Relaxed structures from a DFT study of the reaction O-H* + O-AlCl2* → (O)2AlCl* + HCl (later ligand exchange; following O-H* + AlCl3 → O-AlCl2* + HCl; the grafted Al is bonded to one O and one OH of the surface) on amorphous SiO2 with 4.1 OH per nm²

They can include metastable forms and reference structures, such as a clean host or a free molecule. Learned potentials proposed many of the starting structures, and made any amorphous part.

A slab (H12O60Si29), relaxed in r2SCAN+rVV10 with the first 34 atoms held:
101
Lattice="12.0481 0 0 -0.1842 12.0409 0 0 0 25" pbc="T T F"
H 6.495 8.504 6
H 1.397 2.37 6.221
H 5.891 4.253 6.189
H 11.44 11.547 6.235
O 0.269 11.591 6.618
O 0.771 2.226 6.933
O 8.161 3.645 7.092
H 10.633 4.226 7.212
Si 6.606 3.958 7.436
Si 6.571 8.685 7.449
Si 0.771 0.764 7.654
O 7.192 10.182 7.744
H 2.94 4.14 7.884
Si 9.444 3.98 8.027
O 5.941 2.668 8.148
O 7.549 7.546 8.092
O 5.076 8.57 8.086
O 2.237 0.405 8.21
O 6.488 5.182 8.481
O 9.145 0.083 8.704
O 11.695 0.874 8.784
O 9.067 5.368 8.81
O 3.884 10.753 8.875
O 9.703 2.679 8.951
Si 7.654 6.183 8.968
Si 7.948 10.878 9.001
Si 3.326 0.06 9.347
Si 10.2 1.178 9.301
Si 4.285 9.267 9.312
O 8.806 9.659 9.647
O 2.968 8.441 9.835
O 6.863 11.426 10.101
O 5.329 9.28 10.562
O 2.308 11.819 10.685
Si 3.017 4.295 9.329
O 3.015 5.892 9.454
O 4.471 1.165 9.66
Si 5.367 2.515 9.67
O 4.386 3.748 9.987
O 1.809 3.595 10.157
O 7.321 6.419 10.536
Si 2.853 7.018 10.568
O 6.529 2.622 10.811
O 10.351 1.095 10.902
Si 9.197 9.472 11.215
O 1.409 6.78 11.274
O 11.729 3.279 11.549
O 10.683 9.996 11.501
O 4.133 7.028 11.576
Si 1.297 3.308 11.669
O 9.001 7.96 11.715
Si 7.107 11.491 11.705
O 9.042 3.182 11.777
Si 10.452 2.364 11.912
Si 4.96 8.4 11.91
O 7.966 0.862 12.034
Si 7.609 2.434 12.011
Si 7.655 7.083 11.965
Si 2.011 0.279 12.142
O 8.18 10.362 12.103
O 1.947 1.913 12.218
O 0.335 11.779 12.374
O 6.407 8 12.489
O 1.69 4.568 12.65
Si 1.181 6.119 12.742
O 5.864 11.321 12.725
O 3.964 9.254 12.848
Si 11.427 10.571 12.813
O 7.94 6.052 13.171
O 11.714 6.143 13.34
O 2.766 11.621 13.269
O 10.727 1.829 13.403
O 0.227 9.308 13.363
O 7.135 2.757 13.524
O 1.966 7.168 13.716
O 10.37 11.218 13.885
Si 3.371 10.275 13.956
Si 1.175 8.45 14.366
Si 5.953 11.278 14.377
Si 10.306 0.698 14.47
H 8.012 10.41 14.479
Si 8.235 6.462 14.73
O 8.747 0.93 14.807
Si 11.195 6.602 14.83
O 9.704 7.183 14.757
Si 7.387 1.849 14.876
O 2.284 9.494 14.883
O 7.135 10.262 14.853
O 4.575 10.671 14.937
O 6.227 0.729 14.95
H 7.027 8.342 15.131
O 7.111 7.406 15.367
O 0.153 7.749 15.42
O 8.343 5.112 15.632
O 11.259 0.959 15.752
O 11.11 5.311 15.826
H 11.841 4.694 15.902
H 9.249 4.927 15.928
H 7.54 3.698 16.07
O 7.321 2.752 16.186
H 11.156 0.412 16.532

A slab (AlCl2H11O60Si29), relaxed in r2SCAN+rVV10 with the first 34 atoms held:
103
Lattice="12.0481 0 0 -0.1842 12.0409 0 0 0 25" pbc="T T F"
H 6.495 8.504 6
H 1.397 2.37 6.221
H 5.891 4.253 6.189
H 11.44 11.547 6.235
O 0.269 11.591 6.618
O 0.771 2.226 6.933
O 8.161 3.645 7.092
H 10.633 4.226 7.212
Si 6.606 3.958 7.436
Si 6.571 8.685 7.449
Si 0.771 0.764 7.654
O 7.192 10.182 7.744
H 2.94 4.14 7.884
Si 9.444 3.98 8.027
O 5.941 2.668 8.148
O 7.549 7.546 8.092
O 5.076 8.57 8.086
O 2.237 0.405 8.21
O 6.488 5.182 8.481
O 9.145 0.083 8.704
O 11.695 0.874 8.784
O 9.067 5.368 8.81
O 3.884 10.753 8.875
O 9.703 2.679 8.951
Si 7.654 6.183 8.968
Si 7.948 10.878 9.001
Si 3.326 0.06 9.347
Si 10.2 1.178 9.301
Si 4.285 9.267 9.312
O 8.806 9.659 9.647
O 2.968 8.441 9.835
O 6.863 11.426 10.101
O 5.329 9.28 10.562
O 2.308 11.819 10.685
Si 2.996 4.287 9.329
O 2.991 5.884 9.448
O 4.477 1.164 9.664
Si 5.362 2.522 9.678
O 4.373 3.75 9.985
O 1.792 3.571 10.149
O 7.318 6.443 10.527
Si 2.851 7.014 10.563
O 10.298 1.069 10.906
O 6.498 2.656 10.861
Si 9.226 9.499 11.207
O 1.411 6.79 11.269
O 4.153 7.007 11.547
O 10.717 10.004 11.473
O 11.723 3.211 11.566
Si 1.292 3.286 11.671
O 9.008 7.991 11.721
Si 7.089 11.462 11.707
O 9.026 3.158 11.789
Si 10.432 2.322 11.935
Si 7.654 7.128 11.938
Si 4.945 8.395 11.903
Si 2.022 0.272 12.15
O 7.846 0.861 12.114
Si 7.587 2.443 12.055
O 8.231 10.405 12.096
O 1.974 1.906 12.223
O 0.338 11.793 12.372
O 6.4 8.008 12.491
O 1.672 4.562 12.621
Si 1.155 6.108 12.724
O 5.848 11.167 12.696
O 3.909 9.21 12.828
Si 11.46 10.555 12.8
O 7.967 6.067 13.114
O 11.671 6.163 13.271
O 0.262 9.288 13.313
O 2.763 11.589 13.273
O 10.652 1.779 13.426
O 7.227 2.796 13.629
O 1.939 7.127 13.726
O 10.412 11.17 13.894
Si 3.33 10.221 13.957
Si 5.927 11.174 14.346
Si 1.138 8.41 14.366
Si 10.311 0.623 14.505
H 7.64 4.256 14.623
Si 8.199 6.404 14.686
H 8.03 10.504 14.698
O 6.177 0.665 14.809
O 8.734 0.805 14.833
Si 11.281 6.429 14.85
Si 7.384 1.715 14.913
O 2.248 9.454 14.891
O 7.13 10.218 14.889
O 4.561 10.576 14.925
O 9.717 6.82 14.973
H 7.145 8.356 15.234
O 7.929 4.883 15.333
O 7.155 7.392 15.361
O 0.076 7.733 15.384
O 11.659 5.078 15.622
O 11.225 0.751 15.821
O 7.293 2.54 16.251
H 11.074 1.486 16.422
H 11.19 4.789 16.418
Al 7.841 3.984 16.977
Cl 9.836 3.697 17.715
Cl 6.614 5.073 18.254

A slab (AlCl2H11O60Si29), relaxed in r2SCAN+rVV10 with the first 34 atoms held:
103
Lattice="12.0481 0 0 -0.1842 12.0409 0 0 0 25" pbc="T T F"
H 6.495 8.504 6
H 1.397 2.37 6.221
H 5.891 4.253 6.189
H 11.44 11.547 6.235
O 0.269 11.591 6.618
O 0.771 2.226 6.933
O 8.161 3.645 7.092
H 10.633 4.226 7.212
Si 6.606 3.958 7.436
Si 6.571 8.685 7.449
Si 0.771 0.764 7.654
O 7.192 10.182 7.744
H 2.94 4.14 7.884
Si 9.444 3.98 8.027
O 5.941 2.668 8.148
O 7.549 7.546 8.092
O 5.076 8.57 8.086
O 2.237 0.405 8.21
O 6.488 5.182 8.481
O 9.145 0.083 8.704
O 11.695 0.874 8.784
O 9.067 5.368 8.81
O 3.884 10.753 8.875
O 9.703 2.679 8.951
Si 7.654 6.183 8.968
Si 7.948 10.878 9.001
Si 3.326 0.06 9.347
Si 10.2 1.178 9.301
Si 4.285 9.267 9.312
O 8.806 9.659 9.647
O 2.968 8.441 9.835
O 6.863 11.426 10.101
O 5.329 9.28 10.562
O 2.308 11.819 10.685
Si 3.013 4.294 9.329
O 3.028 5.892 9.444
O 4.472 1.162 9.658
Si 5.364 2.513 9.667
O 4.378 3.741 9.989
O 1.799 3.611 10.16
O 7.319 6.412 10.54
Si 2.861 7.016 10.559
O 6.53 2.623 10.798
O 10.337 1.088 10.904
Si 9.199 9.478 11.217
O 1.413 6.786 11.252
O 11.718 3.264 11.548
O 10.68 10.001 11.519
O 4.14 7.024 11.57
Si 1.284 3.313 11.671
O 8.995 7.961 11.714
Si 7.101 11.485 11.705
O 9.033 3.175 11.777
Si 10.44 2.353 11.923
Si 4.953 8.403 11.909
Si 7.595 2.436 12.01
Si 7.648 7.089 11.96
Si 2.011 0.286 12.142
O 7.938 0.861 12.054
O 8.181 10.363 12.103
O 1.948 1.921 12.211
O 0.335 11.789 12.378
O 6.4 7.994 12.496
O 1.657 4.582 12.648
Si 1.167 6.137 12.718
O 5.856 11.28 12.715
O 3.947 9.25 12.839
Si 11.414 10.597 12.833
O 7.935 6.061 13.184
O 11.681 6.213 13.273
O 2.769 11.625 13.266
O 10.704 1.83 13.416
O 0.207 9.331 13.393
O 7.099 2.788 13.507
O 1.946 7.184 13.699
O 10.359 11.253 13.897
Si 3.37 10.277 13.952
Si 1.176 8.469 14.368
Si 5.948 11.267 14.368
Si 10.271 0.717 14.51
H 8.032 10.455 14.575
Si 8.256 6.524 14.709
O 9.708 7.253 14.701
O 8.712 1 14.822
Si 11.203 6.66 14.768
O 6.186 0.734 14.887
Si 7.326 1.875 14.863
O 2.287 9.502 14.885
O 7.135 10.271 14.877
O 4.58 10.649 14.932
H 7.013 8.331 15.247
O 7.124 7.381 15.421
O 0.16 7.752 15.428
O 8.535 5.156 15.641
O 11.127 5.277 15.647
H 9.534 5.012 15.679
O 11.164 0.821 15.845
O 7.199 2.785 16.142
H 10.906 1.469 16.51
H 11.433 5.206 16.557
Al 7.867 4.073 17.019
Cl 9.751 3.477 17.88
Cl 6.61 5.199 18.238

A slab (AlCl2H11O60Si29), relaxed in r2SCAN+rVV10 with the first 34 atoms held:
103
Lattice="12.0481 0 0 -0.1842 12.0409 0 0 0 25" pbc="T T F"
H 6.495 8.504 6
H 1.397 2.37 6.221
H 5.891 4.253 6.189
H 11.44 11.547 6.235
O 0.269 11.591 6.618
O 0.771 2.226 6.933
O 8.161 3.645 7.092
H 10.633 4.226 7.212
Si 6.606 3.958 7.436
Si 6.571 8.685 7.449
Si 0.771 0.764 7.654
O 7.192 10.182 7.744
H 2.94 4.14 7.884
Si 9.444 3.98 8.027
O 5.941 2.668 8.148
O 7.549 7.546 8.092
O 5.076 8.57 8.086
O 2.237 0.405 8.21
O 6.488 5.182 8.481
O 9.145 0.083 8.704
O 11.695 0.874 8.784
O 9.067 5.368 8.81
O 3.884 10.753 8.875
O 9.703 2.679 8.951
Si 7.654 6.183 8.968
Si 7.948 10.878 9.001
Si 3.326 0.06 9.347
Si 10.2 1.178 9.301
Si 4.285 9.267 9.312
O 8.806 9.659 9.647
O 2.968 8.441 9.835
O 6.863 11.426 10.101
O 5.329 9.28 10.562
O 2.308 11.819 10.685
Si 3.001 4.287 9.331
O 2.983 5.882 9.462
O 4.477 1.166 9.666
Si 5.367 2.522 9.682
O 4.38 3.753 9.985
O 1.802 3.558 10.149
O 7.308 6.446 10.522
Si 2.846 7.017 10.573
O 10.308 1.068 10.903
O 6.503 2.655 10.872
Si 9.224 9.495 11.206
O 1.41 6.791 11.291
O 10.72 9.986 11.464
O 11.73 3.215 11.562
O 4.149 7.015 11.555
Si 1.3 3.28 11.671
O 9.007 7.986 11.714
Si 7.093 11.467 11.708
O 9.041 3.158 11.794
Si 10.445 2.32 11.931
Si 7.649 7.132 11.93
Si 4.946 8.4 11.907
O 7.872 0.86 12.1
Si 7.601 2.44 12.06
O 8.227 10.399 12.096
Si 2.02 0.266 12.15
O 1.97 1.898 12.227
O 0.34 11.774 12.363
O 6.403 8.02 12.487
O 1.689 4.552 12.621
Si 1.162 6.093 12.743
O 5.853 11.209 12.711
O 3.923 9.22 12.841
Si 11.472 10.529 12.788
O 7.95 6.068 13.102
O 11.683 6.123 13.304
O 0.278 9.263 13.299
O 2.756 11.586 13.277
O 10.685 1.758 13.413
O 7.263 2.778 13.644
O 1.948 7.11 13.747
O 10.426 11.137 13.886
Si 3.331 10.226 13.968
Si 1.142 8.395 14.372
Si 5.928 11.205 14.362
Si 10.343 0.604 14.482
H 7.598 4.278 14.602
Si 8.166 6.427 14.673
H 8.02 10.506 14.664
O 8.763 0.733 14.808
O 6.216 0.684 14.865
Si 7.457 1.705 14.933
Si 11.253 6.422 14.869
O 9.691 6.835 14.942
O 2.248 9.45 14.896
O 7.124 10.226 14.887
O 4.555 10.612 14.934
H 7.141 8.401 15.213
O 7.82 4.925 15.318
O 7.14 7.437 15.341
O 0.065 7.727 15.384
O 11.565 5.083 15.691
O 11.281 0.885 15.758
O 7.493 2.532 16.271
H 11.059 4.861 16.487
H 11.057 0.549 16.626
Al 7.616 4.089 16.976
Cl 5.911 4.829 17.925
Cl 9.439 4.462 18.009

A slab (AlCl2H11O60Si29), relaxed in r2SCAN+rVV10 with the first 34 atoms held:
103
Lattice="12.0481 0 0 -0.1842 12.0409 0 0 0 25" pbc="T T F"
H 6.495 8.504 6
H 1.397 2.37 6.221
H 5.891 4.253 6.189
H 11.44 11.547 6.236
O 0.269 11.59 6.618
O 0.771 2.226 6.933
O 8.161 3.645 7.092
H 10.634 4.226 7.212
Si 6.606 3.958 7.436
Si 6.571 8.685 7.449
Si 0.771 0.764 7.654
O 7.192 10.182 7.744
H 2.94 4.14 7.884
Si 9.444 3.98 8.027
O 5.941 2.668 8.148
O 7.549 7.546 8.092
O 5.076 8.57 8.086
O 2.237 0.405 8.21
O 6.488 5.182 8.481
O 9.145 0.083 8.704
O 11.695 0.874 8.784
O 9.067 5.368 8.81
O 3.884 10.753 8.875
O 9.703 2.679 8.951
Si 7.654 6.183 8.968
Si 7.948 10.878 9
Si 3.326 0.06 9.346
Si 10.2 1.178 9.301
Si 4.285 9.267 9.312
O 8.806 9.659 9.647
O 2.968 8.441 9.835
O 6.863 11.426 10.101
O 5.329 9.28 10.562
O 2.308 11.819 10.685
Si 3.011 4.302 9.331
O 3.011 5.897 9.463
O 4.471 1.164 9.659
Si 5.357 2.517 9.662
O 4.383 3.751 9.987
O 1.806 3.599 10.156
O 7.325 6.407 10.541
Si 2.843 7.023 10.579
O 6.533 2.623 10.79
O 10.342 1.093 10.903
Si 9.2 9.473 11.215
O 1.402 6.789 11.286
O 11.736 3.273 11.546
O 10.683 9.999 11.498
O 4.13 7.033 11.581
Si 1.304 3.322 11.675
O 8.996 7.959 11.718
Si 7.108 11.489 11.703
O 9.049 3.186 11.75
Si 10.459 2.365 11.91
Si 4.957 8.404 11.914
Si 7.619 2.444 11.975
Si 7.653 7.079 11.965
Si 2.011 0.292 12.14
O 7.951 0.867 12.06
O 8.181 10.363 12.102
O 1.962 1.926 12.213
O 0.326 11.811 12.363
O 6.405 7.989 12.491
O 1.694 4.583 12.646
O 5.865 11.316 12.721
Si 1.174 6.132 12.764
Si 11.43 10.591 12.806
O 3.981 9.269 12.857
O 7.939 6.043 13.183
O 0.254 9.348 13.347
O 2.767 11.631 13.262
O 10.701 1.841 13.406
O 11.717 6.154 13.373
O 7.139 2.801 13.488
O 1.966 7.197 13.716
O 10.353 11.241 13.857
Si 3.37 10.289 13.96
Si 1.174 8.478 14.371
Si 5.955 11.278 14.369
Si 10.332 0.701 14.49
H 8.028 10.417 14.517
Si 8.264 6.511 14.712
O 9.715 7.213 14.742
Si 7.395 1.86 14.796
O 6.244 0.749 14.91
O 8.779 1.019 14.872
Si 11.225 6.608 14.882
O 2.291 9.516 14.888
O 7.141 10.282 14.871
O 4.576 10.701 14.939
H 7.037 8.346 15.221
O 7.115 7.392 15.378
O 0.144 7.812 15.421
H 7.825 4.369 15.708
O 8.463 5.149 15.674
O 11.285 0.756 15.779
O 11.198 5.375 15.889
O 7.261 2.931 16.025
H 11.16 1.478 16.407
H 7.711 2.692 16.851
Al 9.874 5.043 16.931
Cl 9.868 3.035 17.679
Cl 9.443 6.471 18.398

A slab (AlClH10O60Si29), relaxed in r2SCAN+rVV10 with the first 34 atoms held:
101
Lattice="12.0481 0 0 -0.1842 12.0409 0 0 0 25" pbc="T T F"
H 6.495 8.504 6
H 1.397 2.37 6.221
H 5.891 4.253 6.189
H 11.44 11.547 6.236
O 0.269 11.59 6.618
O 0.771 2.226 6.933
O 8.161 3.645 7.092
H 10.634 4.226 7.212
Si 6.606 3.958 7.436
Si 6.571 8.685 7.449
Si 0.771 0.764 7.654
O 7.192 10.182 7.744
H 2.94 4.14 7.884
Si 9.444 3.98 8.027
O 5.941 2.668 8.148
O 7.549 7.546 8.092
O 5.076 8.57 8.086
O 2.237 0.405 8.21
O 6.488 5.182 8.481
O 9.145 0.083 8.704
O 11.695 0.874 8.784
O 9.067 5.368 8.81
O 3.884 10.753 8.875
O 9.703 2.679 8.951
Si 7.654 6.183 8.968
Si 7.948 10.878 9
Si 3.326 0.06 9.346
Si 10.2 1.178 9.301
Si 4.285 9.267 9.312
O 8.806 9.659 9.647
O 2.968 8.441 9.835
O 6.863 11.426 10.101
O 5.329 9.28 10.562
O 2.308 11.819 10.685
Si 3.027 4.303 9.317
O 3.064 5.899 9.421
O 4.464 1.162 9.649
Si 5.349 2.511 9.652
O 4.384 3.746 9.99
O 1.809 3.602 10.12
O 7.331 6.44 10.527
Si 2.861 7.01 10.543
O 6.521 2.589 10.762
O 10.335 1.128 10.9
O 1.393 6.754 11.181
Si 9.127 9.497 11.256
O 11.713 3.342 11.456
Si 1.285 3.331 11.629
O 4.126 7.023 11.571
O 8.979 3.231 11.688
O 10.535 10.134 11.684
Si 7.042 11.529 11.708
Si 10.412 2.468 11.813
O 8.99 7.976 11.759
Si 4.979 8.377 11.918
Si 7.573 2.453 11.974
Si 7.687 7.026 11.984
Si 1.976 0.284 12.13
O 7.955 0.879 12.061
O 8.036 10.329 12.125
O 1.906 1.923 12.187
O 0.288 11.823 12.375
O 6.403 7.891 12.531
O 1.69 4.586 12.601
Si 1.143 6.131 12.662
O 5.768 11.413 12.692
O 4.016 9.241 12.882
O 8.042 5.871 13.043
Si 11.349 10.706 12.959
O 11.678 6.137 13.235
O 2.698 11.579 13.249
O 10.661 1.987 13.321
O 7.004 2.847 13.432
O 1.887 7.245 13.597
O 0.067 9.422 13.556
Si 3.335 10.253 13.957
H 7.711 10.157 14.141
O 10.429 11.504 14.1
Si 10.15 0.985 14.444
Si 1.08 8.441 14.382
Si 5.867 11.382 14.355
Si 8.579 5.563 14.553
O 8.619 1.173 14.835
Si 7.2 2.023 14.843
O 9.21 4.1 14.802
Si 11.327 6.319 14.848
O 7.116 10.475 14.828
O 6.099 0.846 14.895
O 9.737 6.662 14.908
O 2.248 9.452 14.866
O 4.501 10.753 14.935
O 0.129 7.612 15.407
O 11.675 4.949 15.611
O 7.328 5.662 15.595
H 6.715 6.399 15.562
O 10.959 1.806 15.714
Al 10.501 3.721 15.919
O 6.954 2.915 16.139
H 7.07 3.876 16.112
H 10.858 1.471 16.62
Cl 10.031 3.478 17.966

A slab (AlClH10O60Si29), relaxed in r2SCAN+rVV10 with the first 34 atoms held:
101
Lattice="12.0481 0 0 -0.1842 12.0409 0 0 0 25" pbc="T T F"
H 6.495 8.504 6
H 1.397 2.37 6.221
H 5.891 4.253 6.189
H 11.44 11.547 6.236
O 0.269 11.59 6.618
O 0.771 2.226 6.933
O 8.161 3.645 7.092
H 10.634 4.226 7.212
Si 6.606 3.958 7.436
Si 6.571 8.685 7.449
Si 0.771 0.764 7.654
O 7.192 10.182 7.744
H 2.94 4.14 7.884
Si 9.444 3.98 8.027
O 5.941 2.668 8.148
O 7.549 7.546 8.092
O 5.076 8.57 8.086
O 2.237 0.405 8.21
O 6.488 5.182 8.481
O 9.145 0.083 8.704
O 11.695 0.874 8.784
O 9.067 5.368 8.81
O 3.884 10.753 8.875
O 9.703 2.679 8.951
Si 7.654 6.183 8.968
Si 7.948 10.878 9
Si 3.326 0.06 9.346
Si 10.2 1.178 9.301
Si 4.285 9.267 9.312
O 8.806 9.659 9.647
O 2.968 8.441 9.835
O 6.863 11.426 10.101
O 5.329 9.28 10.562
O 2.308 11.819 10.685
Si 3.012 4.305 9.313
O 3.042 5.902 9.41
Si 5.337 2.52 9.648
O 4.463 1.165 9.651
O 4.371 3.754 9.983
O 1.8 3.597 10.116
O 7.343 6.426 10.535
Si 2.848 7.009 10.538
O 6.495 2.622 10.775
O 10.324 1.122 10.897
O 1.379 6.75 11.176
Si 9.14 9.522 11.265
O 11.71 3.329 11.454
Si 1.281 3.324 11.628
O 4.121 7.011 11.558
O 8.97 3.241 11.66
O 9.001 7.99 11.742
O 10.528 10.169 11.744
Si 7.038 11.514 11.709
Si 10.401 2.46 11.811
Si 4.971 8.367 11.907
O 7.921 0.883 12.04
Si 7.574 2.457 11.952
Si 7.696 7.053 11.976
Si 1.988 0.282 12.136
O 8.036 10.332 12.123
O 1.916 1.922 12.185
O 0.312 11.81 12.402
O 6.396 7.888 12.524
O 1.698 4.585 12.591
Si 1.146 6.128 12.661
O 5.778 11.386 12.716
O 3.998 9.229 12.862
Si 11.343 10.742 13.031
O 8.069 5.936 13.086
O 2.735 11.586 13.248
O 10.588 2.007 13.315
O 11.696 6.105 13.273
O 7.044 2.825 13.449
O 1.884 7.264 13.574
O 0.027 9.419 13.615
Si 3.328 10.236 13.944
O 10.504 11.577 14.191
Si 1.076 8.44 14.392
Si 5.859 11.315 14.369
Si 10.231 1.084 14.578
Si 8.497 5.881 14.652
H 7.977 10.646 14.686
O 8.606 1.037 14.779
Si 7.223 1.875 14.762
O 6.049 0.803 14.899
Si 11.354 6.313 14.881
O 9.797 6.787 14.911
O 2.243 9.454 14.862
O 7.074 10.404 14.908
O 4.509 10.671 14.941
O 8.969 4.344 15.152
H 6.657 6.937 15.399
O 0.197 7.569 15.445
H 8.163 3.89 15.587
O 11.57 4.93 15.65
O 7.253 6.215 15.612
O 10.812 1.957 15.791
O 7.116 2.932 16.014
Al 10.507 3.653 16.128
H 7.277 2.642 16.919
Cl 9.727 3.771 18.097

A slab (AlClH10O60Si29), relaxed in r2SCAN+rVV10 with the first 34 atoms held:
101
Lattice="12.0481 0 0 -0.1842 12.0409 0 0 0 25" pbc="T T F"
H 6.495 8.504 6
H 1.397 2.37 6.221
H 5.891 4.253 6.189
H 11.44 11.547 6.236
O 0.269 11.59 6.618
O 0.771 2.226 6.933
O 8.161 3.645 7.092
H 10.634 4.226 7.212
Si 6.606 3.958 7.436
Si 6.571 8.685 7.449
Si 0.771 0.764 7.654
O 7.192 10.182 7.744
H 2.94 4.14 7.884
Si 9.444 3.98 8.027
O 5.941 2.668 8.148
O 7.549 7.546 8.092
O 5.076 8.57 8.086
O 2.237 0.405 8.21
O 6.488 5.182 8.481
O 9.145 0.083 8.704
O 11.695 0.874 8.784
O 9.067 5.368 8.81
O 3.884 10.753 8.875
O 9.703 2.679 8.951
Si 7.654 6.183 8.968
Si 7.948 10.878 9
Si 3.326 0.06 9.346
Si 10.2 1.178 9.301
Si 4.285 9.267 9.312
O 8.806 9.659 9.647
O 2.968 8.441 9.835
O 6.863 11.426 10.101
O 5.329 9.28 10.562
O 2.308 11.819 10.685
Si 3.029 4.305 9.316
O 3.063 5.9 9.422
Si 5.347 2.511 9.65
O 4.462 1.163 9.651
O 4.386 3.748 9.99
O 1.815 3.599 10.121
O 7.326 6.442 10.524
Si 2.863 7.011 10.546
O 6.519 2.586 10.762
O 10.336 1.127 10.899
O 1.396 6.751 11.186
Si 9.121 9.491 11.257
O 11.716 3.343 11.451
Si 1.289 3.33 11.629
O 4.13 7.022 11.571
O 8.982 3.229 11.679
O 8.998 7.968 11.75
O 10.527 10.137 11.687
Si 7.047 11.519 11.713
Si 10.416 2.47 11.806
Si 4.99 8.371 11.918
Si 7.58 2.45 11.962
Si 7.696 7.016 11.985
Si 1.973 0.281 12.127
O 7.955 0.876 12.069
O 8.024 10.312 12.116
O 1.905 1.92 12.19
O 0.285 11.82 12.37
O 6.418 7.898 12.529
O 1.693 4.582 12.604
Si 1.142 6.127 12.666
O 5.77 11.426 12.706
O 4.03 9.24 12.885
O 8.068 5.853 13.022
Si 11.348 10.701 12.957
O 11.679 6.127 13.239
O 2.695 11.575 13.246
O 10.664 1.991 13.316
O 7.013 2.85 13.427
O 1.886 7.24 13.601
O 0.071 9.419 13.551
Si 3.333 10.247 13.951
O 10.45 11.507 14.111
Si 10.174 0.985 14.441
Si 1.077 8.435 14.382
H 7.385 9.76 14.448
Si 5.863 11.398 14.363
Si 8.542 5.564 14.563
Si 7.232 2.024 14.813
O 9.189 4.09 14.792
Si 11.307 6.317 14.847
O 6.115 0.862 14.925
O 8.645 1.195 14.854
O 9.722 6.654 14.904
O 2.248 9.448 14.864
O 7.162 10.591 14.875
O 4.495 10.765 14.931
O 0.118 7.61 15.403
O 7.277 5.814 15.535
O 11.655 4.953 15.626
O 10.985 1.815 15.704
Al 10.476 3.725 15.906
H 6.955 5.006 15.954
O 6.986 3.009 16.081
H 10.908 1.473 16.609
H 6.535 2.605 16.827
Cl 9.986 3.438 17.955

A slab (AlClH10O60Si29), relaxed in r2SCAN+rVV10 with the first 34 atoms held:
101
Lattice="12.0481 0 0 -0.1842 12.0409 0 0 0 25" pbc="T T F"
H 6.495 8.504 6
H 1.397 2.37 6.221
H 5.891 4.253 6.189
H 11.44 11.547 6.236
O 0.269 11.59 6.618
O 0.771 2.226 6.933
O 8.161 3.645 7.092
H 10.634 4.226 7.212
Si 6.606 3.958 7.436
Si 6.571 8.685 7.449
Si 0.771 0.764 7.654
O 7.192 10.182 7.744
H 2.94 4.14 7.884
Si 9.444 3.98 8.027
O 5.941 2.668 8.148
O 7.549 7.546 8.092
O 5.076 8.57 8.086
O 2.237 0.405 8.21
O 6.488 5.182 8.481
O 9.145 0.083 8.704
O 11.695 0.874 8.784
O 9.067 5.368 8.81
O 3.884 10.753 8.875
O 9.703 2.679 8.951
Si 7.654 6.183 8.968
Si 7.948 10.878 9
Si 3.326 0.06 9.346
Si 10.2 1.178 9.301
Si 4.285 9.267 9.312
O 8.806 9.659 9.647
O 2.968 8.441 9.835
O 6.863 11.426 10.101
O 5.329 9.28 10.562
O 2.308 11.819 10.685
Si 3.019 4.293 9.333
O 3.032 5.887 9.484
O 4.475 1.163 9.665
Si 5.366 2.516 9.662
O 4.388 3.746 9.989
O 1.821 3.565 10.149
O 7.316 6.373 10.548
Si 2.844 7.026 10.584
O 6.556 2.665 10.765
O 10.402 1.094 10.894
Si 9.181 9.47 11.22
O 1.398 6.78 11.272
O 10.689 9.912 11.516
O 11.751 3.282 11.557
O 4.104 7.073 11.619
Si 1.315 3.291 11.667
O 8.977 7.948 11.692
Si 7.13 11.538 11.714
O 9.103 3.208 11.756
O 8.057 0.899 11.882
Si 10.491 2.351 11.914
Si 7.665 2.455 11.924
Si 4.956 8.431 11.928
Si 7.636 7.084 11.951
Si 1.987 0.253 12.136
O 8.162 10.367 12.108
O 1.927 1.884 12.226
O 0.328 11.703 12.31
O 6.406 8.011 12.464
O 1.718 4.552 12.629
Si 1.167 6.087 12.729
Si 11.485 10.466 12.804
O 5.933 11.555 12.821
O 4.077 9.325 12.935
O 7.898 6.145 13.255
O 11.683 6.116 13.268
O 2.699 11.586 13.284
O 10.761 1.778 13.398
O 7.175 2.737 13.435
O 0.287 9.222 13.382
O 1.989 7.091 13.718
O 10.486 11.12 13.904
Si 3.369 10.301 14.018
Si 10.361 0.588 14.421
Si 1.19 8.339 14.413
Si 5.924 11.55 14.483
O 8.752 0.7 14.565
Si 8.19 6.861 14.693
O 9.713 7.376 14.668
Si 7.665 1.918 14.773
Si 11.088 6.489 14.758
O 2.323 9.407 14.908
O 7.053 10.489 15.015
H 7.952 10.838 14.953
O 4.516 10.931 14.966
O 6.354 0.989 15.126
H 7.061 8.844 15.089
O 7.106 7.874 15.25
O 0.146 7.547 15.405
O 10.665 5.122 15.493
O 11.155 0.729 15.817
O 8.367 2.959 15.755
O 8.06 5.651 15.874
Al 9.31 4.329 16.263
H 10.963 1.442 16.429
H 7.259 5.728 16.407
Cl 9.627 4.159 18.334
